Relaxed point defects in GaSbO4 (I41md)

Each is one defect in a periodic cell, named by the atoms that it adds and removes. Nearby atoms may have rearranged, and its site needn't be the most stable one. Unless it was free, the lattice is the bulk crystal's, which may come from another functional.

One O vacancy (Ga16O63Sb16, charge +2), loosely relaxed in r2SCAN:
95
Lattice="6.5091 -6.5091 6.0911 6.5091 6.5091 6.0911 -6.5091 -6.5091 6.0911" pbc="T T T"
O 1.228 0.073 1.488
O 0.002 -1.991 3.038
Ga 3.253 -0.007 4.523
O 4.56 -3.318 4.598
O -2.025 -3.24 4.57
Sb 0.001 -3.222 4.614
O 2.027 -3.241 4.571
O 1.29 0.009 4.552
O 4.513 3.238 4.577
O -3.239 -5.255 6.098
O 3.243 -5.255 6.097
O 0 -4.506 6.081
Sb -3.243 -3.261 6.141
Sb 3.246 -3.261 6.142
O 0.002 -1.943 6.087
O 3.276 -1.264 6.1
O 3.268 1.231 6.099
Sb 3.262 3.241 6.134
O 6.512 4.441 6.096
Sb -3.248 -6.51 7.649
O -1.249 -6.483 7.607
O 1.252 -6.482 7.607
Sb 3.25 -6.51 7.649
O 5.283 -6.436 7.58
O 4.599 -3.327 7.574
O -1.98 -3.237 7.619
Ga 0.002 -3.211 7.568
O 1.982 -3.239 7.619
O 1.246 0.011 7.645
O 5.273 -0.05 7.621
O 7.748 -0.047 7.62
O 4.552 3.234 7.6
Ga 6.511 3.196 7.588
Ga 6.511 -3.097 7.723
Sb 3.255 -0.009 7.661
O 0.002 -8.451 9.02
O -3.262 -7.807 9.116
O 3.264 -7.806 9.116
Sb 0.001 -6.454 9.149
O -3.246 -5.231 9.126
O 3.249 -5.231 9.125
O 0.001 -4.483 9.118
O 6.51 -4.474 9.149
Ga -3.259 -3.268 9.105
Ga 3.261 -3.268 9.104
O 3.247 -1.297 9.136
O 3.257 1.28 9.129
Ga 3.269 3.241 9.077
Sb 6.511 -6.488 9.18
O 0.003 -1.982 9.187
O 6.512 -1.962 9.213
Sb 6.51 0.037 9.197
O 6.51 2.022 9.156
Sb 0.001 -9.594 10.53
O -1.269 -6.581 10.64
O 1.271 -6.58 10.64
Ga 3.259 -6.516 10.613
O 5.222 -6.501 10.643
Ga 3.267 0.003 10.622
Ga 9.753 0.002 10.622
O 1.951 -9.828 10.689
Sb 0.002 -3.3 10.693
O 2 -3.274 10.667
O 4.504 -3.26 10.669
Sb 6.511 -3.257 10.73
O 8.518 -3.261 10.67
O 5.221 0.022 10.655
O 7.799 0.024 10.655
O 1.259 0.106 10.722
Ga 0.001 -6.497 12.14
Ga 6.51 -6.505 12.143
Ga 6.51 0.024 12.134
O 0.002 -8.611 12.179
O 3.234 -7.773 12.191
O 3.245 -5.278 12.189
O 0 -4.578 12.163
O 6.51 -4.556 12.173
Sb 3.25 -3.268 12.224
O 6.511 -1.956 12.166
O 3.225 -1.252 12.186
O 9.794 -1.252 12.186
Ga 0.001 -0.246 12.16
Ga 6.51 -3.258 13.604
O 1.914 -9.837 13.665
O 5.266 -6.5 13.736
O 1.96 -3.277 13.69
O 4.543 -3.261 13.69
O 8.477 -3.262 13.69
Sb 3.258 -6.518 13.752
O 3.262 -7.806 15.227
O 3.256 -5.229 15.22
O 6.509 -4.467 15.229
Ga 3.242 -3.269 15.168
Sb 6.511 -6.487 15.293
O 5.251 -6.406 16.812

One O vacancy (Ga16O63Sb16, charge +1, atomic moments summing to 0.7 μB), loosely relaxed in r2SCAN:
95
Lattice="6.5091 -6.5091 6.0911 6.5091 6.5091 6.0911 -6.5091 -6.5091 6.0911" pbc="T T T"
O 1.228 0.08 1.475
O 0.002 -1.977 3.03
O 3.221 -1.282 3.02
O 1.286 0.021 4.545
Ga 3.253 0 4.52
O 4.479 -3.259 4.576
O -1.993 -3.236 4.567
Sb 0.001 -3.22 4.613
O 1.996 -3.237 4.567
O 4.51 3.235 4.574
O -3.226 -5.254 6.095
O 3.23 -5.254 6.095
O 0.001 -4.521 6.08
Sb -3.237 -3.25 6.125
Sb 3.24 -3.25 6.125
O 6.511 -1.997 6.107
O 0.002 -1.949 6.09
O 3.264 -1.25 6.102
O 3.258 1.242 6.099
Sb 3.263 3.248 6.133
Sb -3.248 -6.504 7.646
O -1.246 -6.529 7.622
O 1.248 -6.527 7.622
Sb 3.251 -6.503 7.646
O 5.284 -6.43 7.566
O 4.588 -3.313 7.566
O -1.978 -3.241 7.612
Ga 0.002 -3.245 7.569
O 1.981 -3.242 7.611
O 1.253 -0.023 7.627
O 5.267 -0.02 7.634
O 7.754 -0.019 7.635
O 4.552 3.239 7.601
Ga 6.51 3.21 7.585
Ga 6.511 -3.062 7.685
Sb 3.255 -0.002 7.66
O 3.289 -7.791 9.111
O -3.254 -5.222 9.118
O 3.258 -5.222 9.118
O 0.001 -4.528 9.117
O 6.51 -4.458 9.135
Ga -3.262 -3.264 9.096
Ga 3.265 -3.264 9.096
O 3.253 -1.295 9.133
O 3.251 1.283 9.128
Ga 3.264 3.254 9.084
O 0.002 -8.542 9.158
Sb 0.001 -6.54 9.178
Sb 6.51 -6.475 9.168
O 0.002 -2.008 9.176
O 6.511 -1.958 9.214
Sb 6.51 0.042 9.201
O 6.51 2.026 9.155
O -1.285 -6.534 10.648
O 1.288 -6.533 10.648
Ga 3.258 -6.509 10.611
O 5.225 -6.49 10.636
Ga 3.264 0.004 10.619
Ga 9.756 0.005 10.619
Sb 0.001 -9.801 10.681
O 2.033 -9.771 10.668
Sb 0.001 -3.329 10.683
O 2.002 -3.275 10.664
O 4.505 -3.254 10.668
Sb 6.511 -3.258 10.736
O 8.517 -3.255 10.668
O 5.221 0.019 10.66
O 7.8 0.021 10.66
O 1.264 0.081 10.699
Ga 0.001 -6.514 12.142
Ga 6.51 -6.505 12.138
Ga 0.001 -0.233 12.141
Ga 6.51 0.015 12.143
O 3.246 -7.759 12.193
O 3.255 -5.268 12.19
O 0.001 -4.58 12.175
O 6.51 -4.55 12.183
Sb 3.25 -3.262 12.224
O 0.002 -2.068 12.168
O 6.511 -1.962 12.181
O 3.22 -1.249 12.182
O 9.8 -1.249 12.182
O 1.925 -9.822 13.658
O 5.259 -6.534 13.718
O 1.96 -3.271 13.692
Ga 6.51 -3.251 13.657
O 4.536 -3.241 13.688
O 8.484 -3.243 13.688
Sb 3.258 -6.512 13.751
O 3.258 -7.804 15.224
O 3.261 -5.226 15.219
O 6.51 -4.526 15.164
Ga 3.247 -3.255 15.175
Sb 6.51 -6.505 15.269
O 5.247 -6.429 16.791

One Ga vacancy (Ga15O64Sb16, charge -3), loosely relaxed in r2SCAN:
95
Lattice="6.5091 -6.5091 6.0911 6.5091 6.5091 6.0911 -6.5091 -6.5091 6.0911" pbc="T T T"
O 1.3 0 1.595
Sb 0.002 0.001 3.017
O 0.003 -2.023 3.058
O 1.28 0.001 4.55
Ga 3.244 0 4.521
Sb 0.003 -3.255 4.603
O -1.997 -3.248 4.578
O 2.001 -3.25 4.578
O 4.485 -3.238 4.568
O 4.485 3.241 4.568
O -3.191 -5.256 6.103
O 3.198 -5.255 6.104
O 0.001 -4.54 6.08
Sb -3.257 -3.267 6.131
Sb 3.262 -3.267 6.132
O 0.003 -1.971 6.076
O 3.253 -1.252 6.097
Ga 0.001 0.001 6.053
O 3.255 1.253 6.097
Ga 6.512 -3.294 7.534
Ga 6.512 3.297 7.534
O -1.253 -6.51 7.623
O 1.256 -6.508 7.623
O 4.532 -3.254 7.607
O -1.96 -3.237 7.597
Ga 0.002 -3.243 7.582
O 1.964 -3.24 7.596
O 1.24 0.002 7.634
O 5.252 -0.003 7.619
O 7.769 0.001 7.619
O 4.533 3.262 7.605
Sb -3.298 -6.508 7.662
Sb 3.301 -6.509 7.663
O 5.212 -6.512 7.686
Sb 3.23 0 7.661
O -3.205 -7.806 9.138
O 3.206 -7.807 9.138
O -3.204 -5.211 9.138
O 3.21 -5.211 9.138
O 6.51 -4.486 9.149
Ga -3.249 -3.257 9.092
Ga 3.252 -3.257 9.091
O 0.005 -2.024 9.141
O 6.512 -2.004 9.133
O 3.316 -1.303 9.106
O 9.7 -1.303 9.106
O 3.327 1.305 9.104
O 9.7 1.305 9.105
O 6.51 2.006 9.133
O 0.003 -8.517 9.157
Sb 0.001 -6.509 9.177
O 0.001 -4.501 9.156
Sb 6.511 0.001 9.167
Sb 0.001 0.001 9.32
O -1.291 -6.509 10.642
O 1.294 -6.506 10.642
Ga 3.268 -6.509 10.612
O 5.232 -6.509 10.641
O 1.389 0.016 10.575
Ga 3.237 0.001 10.609
O 5.227 -0.001 10.644
O 7.794 0.002 10.644
Ga 9.784 0 10.609
Sb 0.002 -9.79 10.731
O 2.029 -9.751 10.659
O 2.028 -3.272 10.659
O 4.512 -3.257 10.669
Sb 6.511 -3.253 10.694
O 8.51 -3.26 10.669
Sb 0.002 -3.231 10.73
Ga 0.001 -6.509 12.136
Ga 6.51 0.001 12.142
O -0.002 -10.997 12.169
O 0.004 -8.429 12.167
O 3.258 -7.761 12.188
O 3.26 -5.256 12.188
O 0 -4.588 12.169
O 6.51 -4.536 12.166
Sb 3.251 -3.241 12.222
Sb 9.77 -3.241 12.222
O 0.006 -2.02 12.167
O 6.512 -1.968 12.171
O 3.313 -1.253 12.194
O 9.704 -1.252 12.194
O 1.981 -9.768 13.697
O 5.272 -6.509 13.725
O 1.981 -3.251 13.697
O 4.548 -3.267 13.687
Ga 6.511 -3.264 13.672
O 8.474 -3.271 13.688
Sb 3.282 -6.509 13.752
O 6.507 -4.482 15.229
Ga 3.26 -3.251 15.183
Ga 9.762 -3.251 15.182
O 5.123 -6.507 16.668

One Ga vacancy (Ga15O64Sb16, charge -2, atomic moments summing to 0.8 μB), loosely relaxed in r2SCAN:
95
Lattice="6.5091 -6.5091 6.0911 6.5091 6.5091 6.0911 -6.5091 -6.5091 6.0911" pbc="T T T"
O 1.298 0.002 1.586
Sb 0.001 0.001 3.016
O 0.003 -2.022 3.053
O 1.281 0.002 4.547
Ga 3.243 0 4.522
Sb 0.002 -3.253 4.602
O 2.003 -3.25 4.574
O -1.999 -3.248 4.574
O 4.492 -3.245 4.574
O 4.492 3.251 4.575
Ga 0.001 0.001 6.043
O -3.198 -5.257 6.1
O 3.205 -5.256 6.1
O 0.001 -4.538 6.078
Sb -3.249 -3.264 6.131
Sb 3.254 -3.264 6.131
O 0.003 -1.969 6.076
O 3.252 -1.252 6.099
O 3.254 1.252 6.099
Ga 6.511 -3.29 7.546
Ga 6.511 3.294 7.546
O -1.253 -6.51 7.622
O 1.256 -6.508 7.622
O 4.536 -3.261 7.599
O -1.96 -3.235 7.601
Ga 0.002 -3.243 7.575
O 1.963 -3.237 7.601
O 1.242 0.002 7.635
O 5.253 -0.001 7.62
O 7.769 0.003 7.62
O 4.537 3.266 7.598
Sb -3.294 -6.508 7.665
Sb 3.298 -6.509 7.666
O 5.214 -6.511 7.677
Sb 3.236 0 7.66
O 0.003 -8.518 9.149
O -3.206 -7.807 9.139
O 3.206 -7.807 9.139
O -3.203 -5.21 9.139
O 3.208 -5.21 9.139
O 0.001 -4.5 9.148
O 6.51 -4.485 9.144
Ga -3.251 -3.261 9.092
Ga 3.254 -3.261 9.092
O 0.004 -2.014 9.15
O 6.512 -2.003 9.134
O 3.299 -1.3 9.114
O 9.72 -1.3 9.114
O 3.303 1.301 9.114
O 9.725 1.301 9.115
O 6.51 2.005 9.134
Sb 0.001 -6.509 9.175
Sb 6.511 0.001 9.168
Sb 0.003 0.001 9.279
O -1.288 -6.509 10.645
O 1.291 -6.506 10.645
Ga 3.268 -6.509 10.613
O 5.231 -6.509 10.638
O 1.37 0.008 10.601
Ga 3.259 0 10.616
O 5.23 -0.001 10.644
O 7.792 0.002 10.644
Ga 9.762 -0.001 10.617
Sb 0.002 -9.764 10.718
O 2.02 -9.758 10.665
Sb 0.002 -3.255 10.717
O 2.02 -3.262 10.666
O 4.51 -3.257 10.665
Sb 6.511 -3.254 10.692
O 8.512 -3.26 10.665
Ga 0.001 -6.508 12.137
Ga 6.51 0.001 12.143
O -0.001 -11.02 12.153
O 0.003 -8.441 12.174
O 3.258 -7.761 12.19
O 3.26 -5.257 12.19
O 0 -4.574 12.175
O 6.51 -4.538 12.166
Sb 3.26 -3.244 12.222
Sb 9.762 -3.245 12.223
O 0.004 -1.99 12.152
O 6.512 -1.97 12.169
O 3.307 -1.252 12.191
O 9.712 -1.252 12.192
O 1.977 -9.773 13.689
O 5.271 -6.51 13.727
O 4.549 -3.271 13.693
Ga 6.511 -3.265 13.666
O 8.472 -3.274 13.693
O 1.976 -3.247 13.689
Sb 3.277 -6.509 13.751
O 6.508 -4.494 15.24
Ga 3.259 -3.247 15.184
Ga 9.763 -3.247 15.183
O 5.143 -6.508 16.694

One Sb vacancy (Ga16O64Sb15, charge -5), loosely relaxed in r2SCAN:
95
Lattice="6.5091 -6.5091 6.0911 6.5091 6.5091 6.0911 -6.5091 -6.5091 6.0911" pbc="T T T"
Ga 0.001 0 0.102
O 1.321 0.001 1.409
O 0 -2.051 3.051
Ga 3.207 -0.001 4.52
O 4.516 -3.264 4.577
O -2.029 -3.239 4.578
Sb 0.002 -3.172 4.559
O 2.033 -3.239 4.578
O 4.516 3.263 4.577
O 1.443 -0.009 4.685
Ga 0.002 -0.001 5.742
O 0.002 -4.517 6.037
O -3.167 -5.241 6.067
O 3.169 -5.241 6.068
Sb -3.246 -3.261 6.134
Sb 3.249 -3.261 6.134
O 0 -1.976 6.099
O 6.51 -1.976 6.108
O 3.369 -1.279 6.146
O 3.365 1.278 6.145
O 6.511 1.974 6.108
O 5.191 -6.508 7.5
Ga 0.001 -3.247 7.545
O -1.253 -6.509 7.606
O 1.256 -6.51 7.606
Ga 6.511 -3.364 7.636
O 4.527 -3.296 7.603
O -1.957 -3.227 7.608
O 1.959 -3.226 7.607
O 1.26 -0.001 7.644
O 5.253 0 7.624
O 7.767 -0.001 7.624
O 4.527 3.294 7.602
Ga 6.511 3.362 7.637
Sb -3.339 -6.51 7.652
Sb 3.342 -6.509 7.652
Sb 3.238 -0.001 7.655
O 0.001 -8.517 9.138
O -3.142 -7.807 9.111
O 3.147 -7.806 9.112
O -3.144 -5.213 9.112
O 3.146 -5.213 9.112
O 0.001 -4.503 9.139
O 6.511 -4.46 9.142
Ga -3.262 -3.282 9.097
Ga 3.264 -3.282 9.097
O 6.51 -1.956 9.144
O 3.274 -1.296 9.131
O 9.746 -1.297 9.131
O 3.274 1.296 9.131
O 9.746 1.296 9.131
O 6.511 1.954 9.146
Sb 0.002 -6.51 9.158
O 0.002 -2.018 9.154
Sb 0.001 -0.001 9.177
Sb 6.51 -0.001 9.18
O -1.277 -6.509 10.648
O 1.28 -6.51 10.648
Ga 3.306 -6.51 10.611
Sb 6.51 -3.338 10.65
O 1.29 0 10.646
Ga 3.253 0 10.624
Ga 9.767 -0.001 10.624
Sb 0.002 -9.753 10.715
O 1.996 -9.773 10.668
Sb 0.001 -3.266 10.715
O 4.479 -3.272 10.669
O 8.541 -3.272 10.669
O 1.995 -3.247 10.668
O 5.219 -0.001 10.652
O 7.802 -0.001 10.652
O 5.07 -6.509 10.776
Ga 0.001 -6.51 12.147
O 6.51 -1.994 12.128
Ga 6.51 -0.001 12.136
O 0.001 -11.037 12.157
O 3.145 -7.788 12.237
O 3.145 -5.231 12.237
O 6.512 -4.535 12.188
Sb 3.263 -3.249 12.225
Sb 9.758 -3.249 12.225
O 0.002 -1.983 12.158
O 3.342 -1.269 12.159
O 9.679 -1.269 12.159
Ga 6.511 -3.264 13.636
O 1.985 -9.804 13.693
Sb 3.273 -6.51 13.747
O 5.251 -6.51 13.735
O 4.553 -3.284 13.698
O 8.468 -3.283 13.699
O 1.985 -3.215 13.694
O 6.51 -4.493 15.245
Ga 3.247 -3.228 15.188
Ga 9.774 -3.228 15.188
O 5.221 -6.51 16.737

One Sb vacancy (Ga16O64Sb15, charge -4, atomic moments summing to 0.8 μB), relaxed in r2SCAN:
95
Lattice="6.5091 -6.5091 6.0911 6.5091 6.5091 6.0911 -6.5091 -6.5091 6.0911" pbc="T T T"
Ga 0.001 -0.001 0.106
O 1.318 0.002 1.415
O 0.001 -2.049 3.063
Ga 3.247 0.001 4.523
O 4.514 -3.259 4.576
O -2.027 -3.238 4.577
Sb 0.001 -3.196 4.553
O 2.029 -3.24 4.578
O 4.514 3.259 4.576
O 1.41 -0.02 4.675
Ga 0.004 0.001 5.868
O 0.001 -4.513 6.041
O -3.168 -5.243 6.068
O 3.171 -5.244 6.069
Sb -3.246 -3.265 6.13
Sb 3.25 -3.267 6.131
O -0.001 -1.962 6.083
O 6.51 -1.975 6.107
O 3.32 -1.269 6.127
O 3.324 1.269 6.128
O 6.51 1.973 6.107
O 5.193 -6.508 7.506
Ga 0.001 -3.244 7.549
O -1.258 -6.508 7.609
O 1.26 -6.508 7.608
Ga 6.511 -3.377 7.634
O 4.525 -3.282 7.601
O -1.956 -3.229 7.605
O 1.958 -3.229 7.604
O 1.255 0.001 7.639
O 5.25 -0.002 7.616
O 7.772 -0.002 7.616
O 4.524 3.283 7.6
Ga 6.511 3.371 7.633
Sb -3.343 -6.51 7.651
Sb 3.345 -6.51 7.652
Sb 3.243 0.001 7.657
O 0.001 -8.516 9.138
O -3.167 -7.802 9.126
O 3.17 -7.801 9.126
O -3.171 -5.217 9.127
O 3.175 -5.216 9.126
O 0.001 -4.503 9.138
Ga -3.26 -3.277 9.096
Ga 3.261 -3.277 9.096
O 6.51 -1.956 9.134
O 3.268 -1.294 9.127
O 9.753 -1.294 9.126
O 3.269 1.295 9.128
O 9.752 1.294 9.127
O 6.511 1.952 9.135
Sb 0.002 -6.51 9.154
O 6.51 -4.467 9.16
O 0.001 -2.015 9.153
Sb 0 -0.001 9.193
Sb 6.511 -0.002 9.174
O -1.273 -6.509 10.648
O 1.276 -6.509 10.648
Ga 3.264 -6.507 10.612
Sb 6.51 -3.311 10.647
O 1.293 0 10.648
Ga 3.254 0 10.624
O 5.221 -0.002 10.649
O 7.799 -0.002 10.649
Ga 9.766 0 10.624
Sb 0.001 -9.75 10.716
O 1.997 -9.768 10.667
Sb 0.001 -3.269 10.716
O 1.997 -3.251 10.666
O 4.483 -3.272 10.668
O 8.538 -3.272 10.669
O 5.107 -6.528 10.759
Ga 0.002 -6.51 12.146
O 6.51 -1.995 12.134
Ga 6.51 0.001 12.136
O 0.001 -11.038 12.155
O 3.195 -7.777 12.215
O 3.19 -5.241 12.217
O 6.509 -4.548 12.172
Sb 3.263 -3.245 12.221
Sb 9.759 -3.243 12.222
O 0.002 -1.981 12.156
O 3.34 -1.268 12.159
O 9.68 -1.266 12.16
Ga 6.51 -3.267 13.64
O 1.987 -9.791 13.691
Sb 3.271 -6.508 13.746
O 5.259 -6.509 13.728
O 4.554 -3.281 13.696
O 8.467 -3.281 13.696
O 1.988 -3.228 13.691
O 6.51 -4.495 15.244
Ga 3.249 -3.232 15.187
Ga 9.77 -3.231 15.187
O 5.218 -6.51 16.74

One interstitial O atom (Ga16O65Sb16, charge -2), loosely relaxed in r2SCAN:
97
Lattice="6.5091 -6.5091 6.0911 6.5091 6.5091 6.0911 -6.5091 -6.5091 6.0911" pbc="T T T"
O 1.18 0.718 1.342
O 1.58 -1.294 2.306
Sb 0.164 -0.08 3.001
O -0.412 -2.088 3.14
O 3.225 1.268 3.07
O -2.059 -3.346 4.625
Sb -0.049 -3.269 4.633
O 4.466 -3.273 4.57
O 1.976 -3.205 4.573
O 1.334 -0.004 4.61
Ga 3.304 -0.02 4.551
O 4.501 3.264 4.588
O 6.316 -4.469 6.004
O -3.189 -5.3 6.13
O 3.246 -5.266 6.102
O 0.015 -4.542 6.099
Sb 3.252 -3.262 6.13
O -0.037 -1.971 6.101
O 6.494 -1.935 6.088
O 3.289 -1.256 6.13
O 3.254 1.243 6.123
O 6.513 2.007 6.115
Sb 3.245 3.243 6.147
Sb -3.283 -3.309 6.161
O -1.273 -6.454 7.613
O 1.253 -6.506 7.629
O 5.267 -6.545 7.611
O -1.982 -3.259 7.628
Ga 6.503 -3.321 7.572
Ga -0.015 -3.246 7.587
O 1.96 -3.245 7.6
O 4.528 -3.248 7.615
O 1.256 0 7.623
O 5.27 0.012 7.64
O 7.773 -0.005 7.627
O 4.533 3.227 7.59
Ga 6.545 3.328 7.622
Sb -3.446 -6.602 7.728
Sb 3.269 -6.524 7.666
Sb 3.266 -0.002 7.679
Ga -3.292 -9.668 9.084
O 0.017 -8.494 9.128
O 3.236 -7.819 9.131
O 3.257 -5.228 9.12
Ga -3.266 -3.279 9.105
Ga 3.25 -3.262 9.092
O 6.504 -2.005 9.146
O 3.247 -1.288 9.149
O 3.254 1.286 9.141
Ga 3.265 3.249 9.107
O -2.747 -7.789 9.225
Sb -0.047 -6.483 9.171
O 0.007 -4.472 9.155
O 6.478 -4.5 9.181
O 0.011 -1.99 9.16
Sb 6.52 -0.009 9.193
O 6.526 1.982 9.168
O 1.302 -6.502 10.624
Ga 3.317 -6.538 10.605
O 5.29 -6.486 10.582
O 1.289 0.047 10.64
Ga 9.763 0.001 10.613
O 1.971 -9.781 10.685
Sb -0.038 -9.702 10.686
O -1.241 -6.383 10.714
O 2.003 -3.279 10.66
O 4.492 -3.25 10.665
Sb 6.498 -3.27 10.698
Sb -0.002 -3.238 10.729
O 8.513 -3.25 10.68
Ga 3.261 0.008 10.655
O 5.222 -0.011 10.654
O 7.794 -0.012 10.672
Ga -0.001 -12.939 12.132
Ga 0.047 -6.476 12.147
Ga 6.506 -6.507 12.101
O 3.277 -7.784 12.193
O 3.314 -5.301 12.157
O 6.51 -4.541 12.181
Sb 3.254 -3.292 12.218
O 6.502 -1.973 12.167
O 0.048 -1.928 12.186
O 3.217 -1.286 12.192
O 9.756 -1.256 12.192
Ga 6.472 0 12.17
O 1.945 -9.701 13.708
O 5.272 -6.512 13.707
O 1.99 -3.523 13.672
O 4.539 -3.275 13.677
Ga 6.497 -3.253 13.657
O 8.466 -3.26 13.705
Sb 3.267 -6.51 13.751
O 3.255 -7.806 15.221
O 3.281 -5.227 15.229
O 6.49 -4.483 15.23
Sb 6.513 -6.487 15.266
O 5.222 -6.536 16.732

One interstitial O atom (Ga16O65Sb16, charge -1, atomic moments summing to 0.9 μB), loosely relaxed in r2SCAN:
97
Lattice="6.5091 -6.5091 6.0911 6.5091 6.5091 6.0911 -6.5091 -6.5091 6.0911" pbc="T T T"
O 1.206 0.731 1.307
O 1.476 -1.09 2.052
Sb 0.081 -0.033 3.048
O -0.286 -2.073 3.14
O 3.231 1.264 3.065
Ga 3.292 -0.031 4.548
O -2.041 -3.314 4.613
Sb -0.034 -3.28 4.64
O 4.482 -3.272 4.587
O 1.986 -3.224 4.576
O 1.317 -0.034 4.58
O 4.497 3.248 4.588
O 6.353 -4.476 6.03
Ga 0.001 -0.01 6.03
O -3.155 -5.285 6.11
O 3.252 -5.27 6.109
O 0.011 -4.552 6.107
Sb 3.246 -3.264 6.141
O -0.026 -1.977 6.102
O 6.504 -1.934 6.086
O 3.273 -1.259 6.124
O 3.25 1.238 6.116
O 6.524 1.995 6.111
Sb 3.244 3.24 6.145
Sb -3.267 -3.29 6.155
O -1.256 -6.474 7.625
O 1.254 -6.514 7.633
O 5.277 -6.542 7.617
O -1.98 -3.26 7.63
Ga -0.013 -3.25 7.591
O 1.958 -3.254 7.61
Ga 6.491 -3.266 7.571
O 4.527 -3.244 7.618
O 1.255 -0.004 7.624
O 5.268 0.002 7.638
O 7.771 -0.006 7.634
O 4.532 3.23 7.598
Ga 6.514 3.299 7.611
Sb -3.329 -6.558 7.696
Sb 3.264 -6.524 7.67
Sb 3.264 -0.006 7.675
O 0 -8.499 9.137
O 3.25 -7.813 9.137
O 3.26 -5.228 9.125
Ga -3.268 -3.276 9.106
Ga 3.25 -3.261 9.101
O 3.248 -1.291 9.144
O 9.76 -1.301 9.134
O 3.256 1.284 9.136
Ga 3.262 3.248 9.107
O -2.904 -7.819 9.198
Sb -0.02 -6.491 9.182
O 0.007 -4.484 9.159
O 6.473 -4.498 9.175
O 0.005 -1.996 9.16
O 6.507 -2.01 9.153
Sb 6.518 -0.01 9.193
O 6.515 1.981 9.166
O 1.301 -6.505 10.639
Ga 3.291 -6.524 10.617
O 5.259 -6.485 10.621
O 1.29 0.032 10.644
Ga 3.263 0.003 10.637
Ga 9.76 -0.009 10.621
O 1.985 -9.78 10.684
Sb -0.021 -9.716 10.695
O -1.253 -6.429 10.696
O 2.001 -3.266 10.675
O 4.49 -3.259 10.679
Sb 6.494 -3.266 10.71
O 8.509 -3.256 10.678
Sb -0.006 -3.244 10.724
O 5.227 -0.02 10.654
O 7.798 -0.012 10.669
O 3.27 -7.777 12.196
Ga 0.034 -6.481 12.153
O 3.27 -5.285 12.184
O 6.525 -4.551 12.179
Sb 3.246 -3.277 12.235
O 6.504 -1.976 12.177
O 0.01 -1.941 12.178
O 3.252 -1.27 12.193
O 9.765 -1.259 12.197
Ga 6.489 -0.008 12.161
O 1.949 -9.734 13.701
O 5.267 -6.512 13.713
O 1.981 -3.395 13.721
O 4.548 -3.294 13.682
Ga 6.507 -3.262 13.662
O 8.47 -3.257 13.708
Sb 3.264 -6.521 13.755
O 3.272 -5.236 15.23
O 6.497 -4.489 15.237
Ga 3.278 -3.246 15.197
Sb 6.515 -6.494 15.268
O 5.217 -6.524 16.727
Ga 6.49 -6.46 18.208

One interstitial Ga atom (Ga17O64Sb16, charge +3), loosely relaxed in r2SCAN:
97
Lattice="6.5091 -6.5091 6.0911 6.5091 6.5091 6.0911 -6.5091 -6.5091 6.0911" pbc="T T T"
O 1.288 -0.179 1.684
Ga 1.712 -1.721 3.034
O 3.253 1.327 3.045
O -0.138 -1.982 3.066
O 1.286 -0.191 4.369
O 1.975 -3.116 4.462
O -2.049 -3.264 4.58
O 4.532 -3.263 4.619
Ga 3.375 0.138 4.569
O 4.508 3.253 4.591
Sb -0.108 -3.336 4.665
O -3.309 -5.212 6.061
O 3.195 -5.212 6.069
O 0.052 -4.559 6.12
Sb 3.236 -3.209 6.141
O -0.016 -1.976 6.057
O 3.241 -1.203 6.058
Ga 0.015 -0.015 6.065
O 3.195 1.286 6.1
O 6.53 4.53 6.119
Ga 6.39 3.164 7.533
O 1.25 -6.51 7.628
Sb 3.218 -6.466 7.64
Sb -3.15 -6.37 7.608
O -1.205 -6.448 7.612
O 5.244 -6.438 7.555
O -1.973 -3.274 7.581
Ga -0.002 -3.239 7.594
O 1.96 -3.204 7.601
O 4.542 -3.227 7.581
Ga 6.502 -3.189 7.554
O 1.243 -0.011 7.614
O 5.258 0.042 7.607
O 7.759 0.003 7.635
O 4.506 3.244 7.589
Sb 3.25 0.023 7.659
O -3.034 -7.756 9.102
O 3.329 -7.748 9.115
O 3.301 -5.183 9.118
O 6.521 -4.422 9.136
Ga 3.273 -3.217 9.09
O -0.023 -1.997 9.144
O 6.48 -1.981 9.145
O 3.28 -1.269 9.119
O 9.759 1.229 9.137
O 3.233 1.311 9.118
O 6.502 2.025 9.142
O -0.035 -8.508 9.152
Sb 0.025 -6.499 9.187
Sb 6.287 -6.323 9.178
O 0.025 -4.491 9.152
Sb 6.495 0.002 9.178
O 2.016 -9.716 10.648
O 1.3 -6.51 10.648
Ga 3.213 -6.459 10.616
O 8.515 -3.205 10.649
O 1.289 -0.012 10.64
Ga 3.251 0.015 10.592
O 7.795 0.005 10.634
Ga 9.764 -0.033 10.626
Sb 0.047 -9.763 10.714
O -1.244 -6.453 10.666
O 5.181 -6.423 10.724
Sb 0.004 -3.238 10.699
O 2.013 -3.203 10.677
O 4.51 -3.235 10.683
Sb 6.512 -3.194 10.72
O 5.219 0.051 10.661
O 6.612 -4.554 12.125
Ga 0.017 -0.014 12.112
Ga 6.54 -0.008 12.129
O 0.071 -11.056 12.193
Sb 3.22 -9.714 12.23
O 0.007 -8.458 12.159
O 3.259 -7.727 12.165
Ga 0.033 -6.505 12.152
O 3.177 -5.204 12.232
O 0.07 -4.541 12.165
Sb 3.249 -3.206 12.219
Sb 9.738 -3.216 12.212
O 6.514 -1.948 12.197
O 3.261 -1.203 12.226
O 9.769 -1.218 12.194
O 4.609 -3.289 13.623
O 1.961 -9.73 13.706
Sb 3.251 -6.531 13.732
O 5.255 -6.484 13.7
Ga 6.575 -3.26 13.656
O 8.483 -3.203 13.703
O 2.003 -3.121 13.849
Ga 3.268 -9.718 15.184
O 3.283 -7.794 15.21
O 6.472 -4.492 15.236
Ga 3.628 -3.5 15.177
Ga 9.751 -3.225 15.175
Sb 6.498 -6.508 15.267
O 5.221 -6.498 16.746
